Relaxed structures: P63/mmc AlTi4N3(0001) on F-43m InAs(110)

16 cells of AlTi4N3(0001) on 5 of InAs(110), with [11-20] along [001]; the film is strained by +4.3% and +2.2% in the plane and −1.9% along its normal. The learned potential PET-MAD placed the film on the substrate, for up to three pairs of terminations. DFT then relaxed up to 6 Å on each side of the interface, with the rest of the substrate held and the rest of the film rigid, and the same atoms of each slab alone.

The interface (16 Al, 55 As, 55 In, 48 N and 64 Ti atoms), relaxed in r2SCAN+rVV10:
238
Lattice="0 6.0877 0 -21.5233 0 0 0 0 48" pbc="T T F"
As -19.366 1.722 7.366
As -15.061 1.722 7.366
As -10.756 1.722 7.366
As -6.452 1.722 7.366
As -2.147 1.722 7.366
In -21.52 0.433 8.098
In -17.216 0.433 8.098
In -12.911 0.433 8.098
In -8.607 0.433 8.098
In -4.302 0.433 8.098
In -19.361 3.034 9.677
In -15.057 3.034 9.677
In -10.752 3.034 9.677
In -6.447 3.034 9.677
In -2.143 3.034 9.677
As -21.514 4.554 9.8
As -17.21 4.554 9.8
As -12.905 4.554 9.8
As -8.6 4.554 9.8
As -4.296 4.554 9.8
As -19.367 1.553 11.893
As -15.062 1.553 11.893
As -10.758 1.553 11.893
As -6.453 1.553 11.893
As -2.148 1.553 11.893
In -21.52 0.021 11.952
In -17.215 0.021 11.952
In -12.911 0.021 11.952
In -8.606 0.021 11.952
In -4.301 0.021 11.952
In -19.371 3.044 14.069
In -15.066 3.044 14.069
In -10.762 3.044 14.069
In -6.457 3.044 14.069
In -2.152 3.044 14.069
As -17.219 4.566 14.069
As -12.914 4.566 14.069
As -8.609 4.566 14.069
As -4.305 4.566 14.069
As 0 4.566 14.069
In -17.219 0 16.221
In -12.914 0 16.221
In -8.609 0 16.221
In -4.305 0 16.221
In 0 0 16.221
As -19.371 1.522 16.221
As -15.066 1.522 16.221
As -10.762 1.522 16.221
As -6.457 1.522 16.221
As -2.152 1.522 16.221
In -19.371 3.044 18.374
In -15.066 3.044 18.374
In -10.762 3.044 18.374
In -6.457 3.044 18.374
In -2.152 3.044 18.374
As -17.219 4.566 18.374
As -12.914 4.566 18.374
As -8.609 4.566 18.374
As -4.305 4.566 18.374
As 0 4.566 18.374
In -17.219 0 20.526
In -12.914 0 20.526
In -8.609 0 20.526
In -4.305 0 20.526
In 0 0 20.526
As -19.371 1.522 20.526
As -15.066 1.522 20.526
As -10.762 1.522 20.526
As -6.457 1.522 20.526
As -2.152 1.522 20.526
In -19.371 3.044 22.678
In -15.066 3.044 22.678
In -10.762 3.044 22.678
In -6.457 3.044 22.678
In -2.152 3.044 22.678
As -17.219 4.566 22.678
As -12.914 4.566 22.678
As -8.609 4.566 22.678
As -4.305 4.566 22.678
As 0 4.566 22.678
In -17.229 0.101 24.722
In -12.892 0.124 24.732
In -8.636 0.024 24.783
As -6.446 1.449 24.796
As -19.432 1.463 24.784
In -4.294 6.033 24.844
In -0.041 6.028 24.846
As -2.173 1.486 24.876
As -15.074 1.599 24.91
As -10.732 1.59 24.863
As -17.359 4.647 26.796
As -12.84 4.659 26.808
In -6.525 2.966 26.922
As -21.472 4.345 26.866
As -4.326 4.442 26.947
As -8.61 4.577 26.893
In -19.253 2.851 26.988
In -15.102 3.332 26.952
In -2.145 2.919 27.112
In -10.767 3.048 27.086
In -18.062 5.272 29.214
In -8.072 5.535 29.229
In -12.876 5.617 29.207
In -21.393 5.223 29.278
In -4.856 5.466 29.258
As -6.981 2.079 29.434
As -18.214 2.029 29.459
As -10.939 2.032 29.513
As -1.75 1.977 29.565
As -15.006 3.346 29.599
Ti -6.358 0.464 31.433
Ti -9.031 1.954 31.366
Ti -3.632 1.975 31.421
Ti -17.093 3.49 31.404
Ti -6.348 3.507 31.433
Ti -17.121 0.517 31.497
Ti -11.742 0.485 31.493
Ti -1 0.46 31.493
Ti -14.437 1.923 31.511
Ti -19.808 2.018 31.453
Ti -11.744 3.48 31.462
Ti -0.984 3.518 31.497
Ti -19.838 5.03 31.541
Ti -14.474 5.024 31.473
Ti -9.09 5.014 31.645
Ti -3.666 5.003 31.619
N -18.91 0.492 32.525
N -2.784 0.492 32.542
N -5.477 1.985 32.527
N -0.109 1.99 32.546
N -18.911 3.502 32.528
N -13.557 3.49 32.547
N -8.133 3.484 32.525
N -16.242 5.029 32.548
N -13.508 0.426 32.59
N -8.14 0.455 32.558
N -16.207 2.001 32.557
N -10.836 1.994 32.585
N -2.765 3.464 32.557
N -10.877 5.025 32.554
N -5.459 5.043 32.571
N -0.08 5.043 32.61
Ti -18.011 1.998 33.748
Ti -7.278 1.978 33.722
Ti -15.334 3.507 33.745
Ti -18.012 5.024 33.743
Ti -12.616 5.006 33.733
Ti -20.687 0.477 33.755
Ti -15.323 0.46 33.757
Ti -9.94 0.475 33.766
Ti -4.559 0.483 33.751
Ti -12.634 1.971 33.758
Ti -1.891 1.981 33.753
Ti -20.697 3.511 33.758
Ti -9.939 3.486 33.765
Ti -4.56 3.492 33.752
Ti -7.213 5.023 33.76
Ti -1.865 5.026 33.775
N -17.117 0.463 34.982
N -11.739 0.456 34.984
N -6.357 0.461 34.979
N -0.975 0.461 34.989
N -19.808 1.989 34.985
N -14.431 1.98 34.983
N -9.041 1.981 34.985
N -3.673 1.983 34.991
N -17.12 3.508 34.978
N -11.741 3.497 34.989
N -6.359 3.499 34.978
N -0.97 3.504 34.989
N -19.806 5.03 34.986
N -14.436 5.022 34.984
N -9.049 5.023 34.993
N -3.674 5.025 34.995
Ti -18.915 0.46 36.202
Ti -13.534 0.46 36.202
Ti -8.153 0.46 36.202
Ti -2.772 0.46 36.202
Ti -16.224 1.982 36.202
Ti -10.844 1.982 36.202
Ti -5.463 1.982 36.202
Ti -0.082 1.982 36.202
Ti -18.915 3.504 36.202
Ti -13.534 3.504 36.202
Ti -8.153 3.504 36.202
Ti -2.772 3.504 36.202
Ti -16.224 5.026 36.202
Ti -10.844 5.026 36.202
Ti -5.463 5.026 36.202
Ti -0.082 5.026 36.202
N -20.704 0.459 37.379
N -15.324 0.459 37.379
N -9.943 0.459 37.379
N -4.562 0.459 37.379
N -18.014 1.981 37.379
N -12.633 1.981 37.379
N -7.252 1.981 37.379
N -1.872 1.981 37.379
N -20.704 3.503 37.379
N -15.324 3.503 37.379
N -9.943 3.503 37.379
N -4.562 3.503 37.379
N -18.014 5.025 37.379
N -12.633 5.025 37.379
N -7.252 5.025 37.379
N -1.872 5.025 37.379
Ti -17.115 0.459 38.493
Ti -11.734 0.459 38.493
Ti -6.354 0.459 38.493
Ti -0.973 0.459 38.493
Ti -19.806 1.981 38.493
Ti -14.425 1.981 38.493
Ti -9.044 1.981 38.493
Ti -3.663 1.981 38.493
Ti -17.115 3.503 38.493
Ti -11.734 3.503 38.493
Ti -6.354 3.503 38.493
Ti -0.973 3.503 38.493
Ti -19.806 5.025 38.493
Ti -14.425 5.025 38.493
Ti -9.044 5.025 38.493
Ti -3.663 5.025 38.493
Al -18.882 0.453 40.684
Al -13.502 0.453 40.684
Al -8.121 0.453 40.684
Al -2.74 0.453 40.684
Al -16.192 1.975 40.684
Al -10.811 1.975 40.684
Al -5.43 1.975 40.684
Al -0.05 1.975 40.684
Al -18.882 3.497 40.684
Al -13.502 3.497 40.684
Al -8.121 3.497 40.684
Al -2.74 3.497 40.684
Al -16.192 5.019 40.684
Al -10.811 5.019 40.684
Al -5.43 5.019 40.684
Al -0.05 5.019 40.684

The strained slab of P63/mmc AlTi4N3(0001) alone (16 Al, 48 N and 64 Ti atoms), relaxed in r2SCAN+rVV10:
128
Lattice="0 6.0877 0 -21.5233 0 0 0 0 22.4" pbc="T T F"
Ti -17.116 0.426 6.596
Ti -11.735 0.425 6.597
Ti -6.355 0.425 6.596
Ti -0.974 0.425 6.596
Ti -19.807 1.948 6.596
Ti -14.426 1.948 6.596
Ti -9.045 1.948 6.596
Ti -3.664 1.948 6.597
Ti -17.116 3.47 6.596
Ti -11.735 3.47 6.596
Ti -6.355 3.47 6.596
Ti -0.974 3.47 6.596
Ti -19.806 4.992 6.596
Ti -14.425 4.992 6.596
Ti -9.044 4.991 6.596
Ti -3.664 4.992 6.596
N -18.91 0.426 7.662
N -13.529 0.426 7.662
N -8.148 0.426 7.662
N -2.767 0.426 7.662
N -16.219 1.948 7.662
N -10.839 1.948 7.662
N -5.458 1.948 7.662
N -0.077 1.948 7.662
N -18.91 3.47 7.662
N -13.529 3.47 7.662
N -8.148 3.47 7.662
N -2.767 3.47 7.662
N -16.219 4.992 7.662
N -10.838 4.992 7.662
N -5.458 4.992 7.662
N -0.077 4.992 7.662
Ti -20.7 0.426 8.864
Ti -15.319 0.426 8.864
Ti -9.938 0.426 8.864
Ti -4.557 0.426 8.864
Ti -18.009 1.948 8.864
Ti -12.628 1.948 8.864
Ti -7.247 1.948 8.864
Ti -1.867 1.948 8.864
Ti -20.7 3.47 8.864
Ti -15.319 3.47 8.864
Ti -9.938 3.47 8.864
Ti -4.557 3.47 8.864
Ti -18.009 4.992 8.864
Ti -12.629 4.992 8.864
Ti -7.248 4.992 8.864
Ti -1.867 4.992 8.864
N -17.116 0.426 10.104
N -11.735 0.426 10.104
N -6.354 0.426 10.104
N -0.974 0.426 10.104
N -19.806 1.948 10.104
N -14.426 1.948 10.104
N -9.045 1.948 10.104
N -3.664 1.948 10.104
N -17.116 3.47 10.104
N -11.735 3.47 10.104
N -6.354 3.47 10.104
N -0.974 3.47 10.104
N -19.806 4.992 10.104
N -14.426 4.992 10.104
N -9.045 4.992 10.104
N -3.664 4.992 10.104
Ti -18.913 0.427 11.308
Ti -13.533 0.427 11.308
Ti -8.152 0.427 11.308
Ti -2.771 0.427 11.308
Ti -16.223 1.949 11.308
Ti -10.842 1.949 11.308
Ti -5.461 1.949 11.308
Ti -0.08 1.949 11.308
Ti -18.913 3.471 11.308
Ti -13.533 3.471 11.308
Ti -8.152 3.471 11.308
Ti -2.771 3.471 11.308
Ti -16.223 4.993 11.308
Ti -10.842 4.993 11.308
Ti -5.461 4.993 11.308
Ti -0.08 4.993 11.308
N -20.703 0.426 12.485
N -15.322 0.426 12.485
N -9.941 0.426 12.485
N -4.561 0.426 12.485
N -18.013 1.948 12.485
N -12.632 1.948 12.485
N -7.251 1.948 12.485
N -1.87 1.948 12.485
N -20.703 3.47 12.485
N -15.322 3.47 12.485
N -9.941 3.47 12.485
N -4.561 3.47 12.485
N -18.013 4.992 12.485
N -12.632 4.992 12.485
N -7.251 4.992 12.485
N -1.87 4.992 12.485
Ti -17.114 0.425 13.599
Ti -11.733 0.425 13.599
Ti -6.352 0.425 13.599
Ti -0.971 0.425 13.599
Ti -19.804 1.948 13.599
Ti -14.423 1.948 13.599
Ti -9.043 1.948 13.599
Ti -3.662 1.948 13.599
Ti -17.114 3.469 13.599
Ti -11.733 3.469 13.599
Ti -6.352 3.469 13.599
Ti -0.971 3.469 13.599
Ti -19.804 4.991 13.599
Ti -14.423 4.991 13.599
Ti -9.043 4.991 13.599
Ti -3.662 4.991 13.599
Al -18.881 0.42 15.791
Al -13.5 0.42 15.791
Al -8.119 0.42 15.791
Al -2.739 0.42 15.791
Al -16.191 1.942 15.791
Al -10.81 1.942 15.791
Al -5.429 1.942 15.791
Al -0.048 1.942 15.791
Al -18.881 3.464 15.791
Al -13.5 3.464 15.791
Al -8.119 3.464 15.791
Al -2.739 3.464 15.791
Al -16.191 4.986 15.791
Al -10.81 4.986 15.791
Al -5.429 4.986 15.791
Al -0.048 4.986 15.791

The interface (16 Al, 55 As, 55 In, 48 N and 64 Ti atoms), relaxed in r2SCAN+rVV10:
238
Lattice="0 6.0877 0 -21.5233 0 0 0 0 48" pbc="T T F"
As -19.366 1.722 7.407
As -15.061 1.722 7.407
As -10.756 1.722 7.407
As -6.452 1.722 7.407
As -2.147 1.722 7.407
In -21.52 0.433 8.139
In -17.216 0.433 8.139
In -12.911 0.433 8.139
In -8.607 0.433 8.139
In -4.302 0.433 8.139
In -19.361 3.034 9.718
In -15.057 3.034 9.718
In -10.752 3.034 9.718
In -6.447 3.034 9.718
In -2.143 3.034 9.718
As -21.514 4.554 9.841
As -17.21 4.554 9.841
As -12.905 4.554 9.841
As -8.6 4.554 9.841
As -4.296 4.554 9.841
As -19.367 1.553 11.934
As -15.062 1.553 11.934
As -10.758 1.553 11.934
As -6.453 1.553 11.934
As -2.148 1.553 11.934
In -21.52 0.021 11.993
In -17.215 0.021 11.993
In -12.911 0.021 11.993
In -8.606 0.021 11.993
In -4.301 0.021 11.993
In -19.371 3.044 14.11
In -15.066 3.044 14.11
In -10.762 3.044 14.11
In -6.457 3.044 14.11
In -2.152 3.044 14.11
As -17.219 4.566 14.11
As -12.914 4.566 14.11
As -8.609 4.566 14.11
As -4.305 4.566 14.11
As 0 4.566 14.11
In -17.219 0 16.262
In -12.914 0 16.262
In -8.609 0 16.262
In -4.305 0 16.262
In 0 0 16.262
As -19.371 1.522 16.262
As -15.066 1.522 16.262
As -10.762 1.522 16.262
As -6.457 1.522 16.262
As -2.152 1.522 16.262
In -19.371 3.044 18.415
In -15.066 3.044 18.415
In -10.762 3.044 18.415
In -6.457 3.044 18.415
In -2.152 3.044 18.415
As -17.219 4.566 18.415
As -12.914 4.566 18.415
As -8.609 4.566 18.415
As -4.305 4.566 18.415
As 0 4.566 18.415
In -17.219 0 20.567
In -12.914 0 20.567
In -8.609 0 20.567
In -4.305 0 20.567
In 0 0 20.567
As -19.371 1.522 20.567
As -15.066 1.522 20.567
As -10.762 1.522 20.567
As -6.457 1.522 20.567
As -2.152 1.522 20.567
In -19.371 3.044 22.719
In -15.066 3.044 22.719
In -10.762 3.044 22.719
In -6.457 3.044 22.719
In -2.152 3.044 22.719
As -17.219 4.566 22.719
As -12.914 4.566 22.719
As -8.609 4.566 22.719
As -4.305 4.566 22.719
As 0 4.566 22.719
In -17.218 0.011 24.846
In -12.865 0.002 24.826
In -8.559 0.024 24.833
As -6.369 1.466 24.846
As -19.368 1.518 24.928
As -15.035 1.489 24.864
As -10.724 1.505 24.875
As -2.091 1.51 24.885
In -21.51 6.011 24.913
In -4.196 6.036 24.887
In -6.378 3.069 26.927
As -4.09 4.375 26.942
As -12.79 4.508 26.922
As -8.604 4.463 26.878
In -14.945 3.006 27.002
As -17.099 4.537 26.983
In -10.703 2.886 27.121
In -19.288 3.05 27.108
As -21.458 4.513 27.093
In -1.899 2.712 27.279
In -0.518 0.358 28.87
As -6.366 1.482 29.038
In -4.181 5.981 28.986
In -8.123 5.607 29.136
In -12.658 5.806 29.182
In -17.049 5.934 29.194
As -14.766 1.536 29.299
As -19.374 1.609 29.451
As -10.393 1.658 29.56
As -2.26 3.094 30.103
Al -1.153 4.835 31.443
Al -20.128 0.08 31.502
Al -14.759 0.052 31.549
Al -1.173 1.428 31.523
Al -6.658 1.646 31.495
Al -20.047 3.05 31.497
Al -14.726 2.96 31.46
Al -9.401 3.076 31.499
Al -4.259 3.124 31.502
Al -17.447 4.65 31.547
Al -12.171 4.6 31.535
Al -6.853 4.607 31.504
Al -3.878 0.091 31.592
Al -17.59 1.566 31.552
Al -11.991 1.636 31.574
Al -9.404 6.079 31.576
Ti -2.233 3.115 33.624
Ti -15.657 4.596 33.646
Ti -10.31 4.59 33.645
Ti -18.372 0.048 33.681
Ti -12.979 0.057 33.683
Ti -7.593 0.055 33.68
Ti -2.205 0.052 33.688
Ti -21.046 1.576 33.671
Ti -15.692 1.557 33.653
Ti -10.287 1.559 33.714
Ti -4.914 1.585 33.657
Ti -18.352 3.11 33.674
Ti -12.989 3.088 33.655
Ti -7.62 3.104 33.654
Ti -21.048 4.608 33.651
Ti -4.934 4.627 33.665
N -16.567 0.03 34.78
N -11.189 0.032 34.784
N -0.411 0.045 34.792
N -5.804 0.055 34.784
N -19.255 1.577 34.792
N -13.89 1.57 34.778
N -8.492 1.571 34.781
N -3.106 1.588 34.773
N -16.561 3.092 34.777
N -11.195 3.087 34.794
N -5.816 3.099 34.783
N -0.433 3.097 34.771
N -19.262 4.614 34.786
N -13.871 4.611 34.783
N -8.502 4.616 34.79
N -3.126 4.61 34.777
Ti -20.154 0.043 35.976
Ti -14.778 0.044 35.968
Ti -9.397 0.04 35.975
Ti -4.016 0.049 35.968
Ti -17.457 1.568 35.975
Ti -12.086 1.568 35.982
Ti -6.704 1.57 35.967
Ti -1.317 1.575 35.971
Ti -20.153 3.094 35.969
Ti -14.777 3.088 35.962
Ti -9.391 3.091 35.976
Ti -4.008 3.091 35.964
Ti -17.46 4.608 35.972
Ti -12.083 4.607 35.973
Ti -6.7 4.614 35.98
Ti -1.32 4.61 35.963
N -18.36 0.047 37.189
N -12.979 0.047 37.189
N -7.598 0.047 37.189
N -2.217 0.047 37.189
N -21.05 1.569 37.189
N -15.669 1.569 37.189
N -10.288 1.569 37.189
N -4.908 1.569 37.189
N -18.36 3.091 37.189
N -12.979 3.091 37.189
N -7.598 3.091 37.189
N -2.217 3.091 37.189
N -21.05 4.612 37.189
N -15.669 4.612 37.189
N -10.288 4.612 37.189
N -4.908 4.612 37.189
Ti -16.569 0.05 38.409
Ti -11.188 0.05 38.409
Ti -5.807 0.05 38.409
Ti -0.426 0.05 38.409
Ti -19.259 1.572 38.409
Ti -13.878 1.572 38.409
Ti -8.498 1.572 38.409
Ti -3.117 1.572 38.409
Ti -16.569 3.094 38.409
Ti -11.188 3.094 38.409
Ti -5.807 3.094 38.409
Ti -0.426 3.094 38.409
Ti -19.259 4.616 38.409
Ti -13.878 4.616 38.409
Ti -8.498 4.616 38.409
Ti -3.117 4.616 38.409
N -20.161 0.048 39.598
N -14.78 0.048 39.598
N -9.4 0.048 39.598
N -4.019 0.048 39.598
N -17.471 1.57 39.598
N -12.09 1.57 39.598
N -6.709 1.57 39.598
N -1.328 1.57 39.598
N -20.161 3.092 39.598
N -14.78 3.092 39.598
N -9.4 3.092 39.598
N -4.019 3.092 39.598
N -17.471 4.614 39.598
N -12.09 4.614 39.598
N -6.709 4.614 39.598
N -1.328 4.614 39.598
Ti -18.371 0.044 40.672
Ti -12.991 0.044 40.672
Ti -7.61 0.044 40.672
Ti -2.229 0.044 40.672
Ti -21.062 1.566 40.672
Ti -15.681 1.566 40.672
Ti -10.3 1.566 40.672
Ti -4.919 1.566 40.672
Ti -18.371 3.088 40.672
Ti -12.991 3.088 40.672
Ti -7.61 3.088 40.672
Ti -2.229 3.088 40.672
Ti -21.062 4.61 40.672
Ti -15.681 4.61 40.672
Ti -10.3 4.61 40.672
Ti -4.919 4.61 40.672

The strained slab of P63/mmc AlTi4N3(0001) alone (16 Al, 48 N and 64 Ti atoms), relaxed in r2SCAN+rVV10:
128
Lattice="0 6.0877 0 -21.5233 0 0 0 0 22.4" pbc="T T F"
Al -17.376 1.452 6.608
Al -11.993 1.452 6.608
Al -6.615 1.452 6.608
Al -1.233 1.452 6.608
Al -20.066 2.973 6.608
Al -14.685 2.975 6.608
Al -9.303 2.974 6.608
Al -3.923 2.974 6.608
Al -17.375 4.496 6.608
Al -11.995 4.496 6.608
Al -6.614 4.496 6.608
Al -1.233 4.495 6.608
Al -20.066 6.018 6.608
Al -14.686 6.017 6.608
Al -9.304 6.018 6.608
Al -3.923 6.017 6.608
Ti -20.976 1.453 8.786
Ti -15.595 1.453 8.786
Ti -10.214 1.453 8.786
Ti -4.833 1.453 8.785
Ti -18.285 2.975 8.786
Ti -12.905 2.975 8.786
Ti -7.524 2.975 8.786
Ti -2.143 2.974 8.786
Ti -20.976 4.497 8.786
Ti -15.595 4.497 8.786
Ti -10.214 4.497 8.785
Ti -4.833 4.497 8.786
Ti -18.285 6.019 8.786
Ti -12.905 6.019 8.785
Ti -7.524 6.019 8.786
Ti -2.143 6.018 8.786
N -19.183 1.453 9.909
N -13.802 1.453 9.909
N -8.421 1.453 9.909
N -3.04 1.453 9.909
N -16.492 2.975 9.909
N -11.111 2.975 9.908
N -5.731 2.975 9.909
N -0.35 2.975 9.909
N -19.183 4.497 9.909
N -13.802 4.497 9.909
N -8.421 4.497 9.909
N -3.04 4.497 9.909
N -16.492 6.019 9.909
N -11.112 6.019 9.909
N -5.731 6.019 9.908
N -0.35 6.019 9.909
Ti -17.394 1.453 11.101
Ti -12.014 1.454 11.101
Ti -6.633 1.453 11.102
Ti -1.252 1.454 11.102
Ti -20.085 2.975 11.102
Ti -14.704 2.976 11.102
Ti -9.323 2.975 11.101
Ti -3.942 2.976 11.102
Ti -17.394 4.497 11.101
Ti -12.013 4.497 11.101
Ti -6.632 4.497 11.102
Ti -1.252 4.497 11.101
Ti -20.085 6.019 11.102
Ti -14.704 6.019 11.101
Ti -9.323 6.019 11.102
Ti -3.942 6.019 11.101
N -20.977 1.453 12.306
N -15.596 1.453 12.306
N -10.216 1.453 12.306
N -4.835 1.453 12.306
N -18.287 2.975 12.306
N -12.906 2.975 12.306
N -7.525 2.975 12.306
N -2.144 2.975 12.306
N -20.977 4.497 12.306
N -15.596 4.497 12.306
N -10.216 4.497 12.306
N -4.835 4.497 12.306
N -18.287 6.019 12.306
N -12.906 6.019 12.306
N -7.525 6.019 12.306
N -2.144 6.019 12.306
Ti -19.186 1.456 13.526
Ti -13.806 1.456 13.526
Ti -8.425 1.456 13.526
Ti -3.044 1.456 13.526
Ti -16.496 2.978 13.526
Ti -11.115 2.978 13.526
Ti -5.734 2.978 13.526
Ti -0.353 2.978 13.526
Ti -19.186 4.5 13.526
Ti -13.806 4.5 13.526
Ti -8.425 4.5 13.526
Ti -3.044 4.5 13.526
Ti -16.496 6.022 13.526
Ti -11.115 6.022 13.526
Ti -5.734 6.022 13.526
Ti -0.353 6.022 13.526
N -17.398 1.455 14.716
N -12.017 1.455 14.716
N -6.637 1.455 14.716
N -1.256 1.455 14.716
N -20.089 2.977 14.716
N -14.708 2.977 14.716
N -9.327 2.977 14.716
N -3.946 2.977 14.716
N -17.398 4.499 14.716
N -12.017 4.499 14.716
N -6.637 4.499 14.716
N -1.256 4.499 14.716
N -20.089 6.021 14.716
N -14.708 6.021 14.716
N -9.327 6.021 14.716
N -3.946 6.021 14.716
Ti -20.989 1.451 15.79
Ti -15.608 1.451 15.79
Ti -10.227 1.451 15.79
Ti -4.847 1.451 15.79
Ti -18.299 2.973 15.79
Ti -12.918 2.973 15.79
Ti -7.537 2.973 15.79
Ti -2.156 2.973 15.79
Ti -20.989 4.495 15.79
Ti -15.608 4.495 15.79
Ti -10.227 4.495 15.79
Ti -4.847 4.495 15.79
Ti -18.299 6.017 15.79
Ti -12.918 6.017 15.79
Ti -7.537 6.017 15.79
Ti -2.156 6.017 15.79
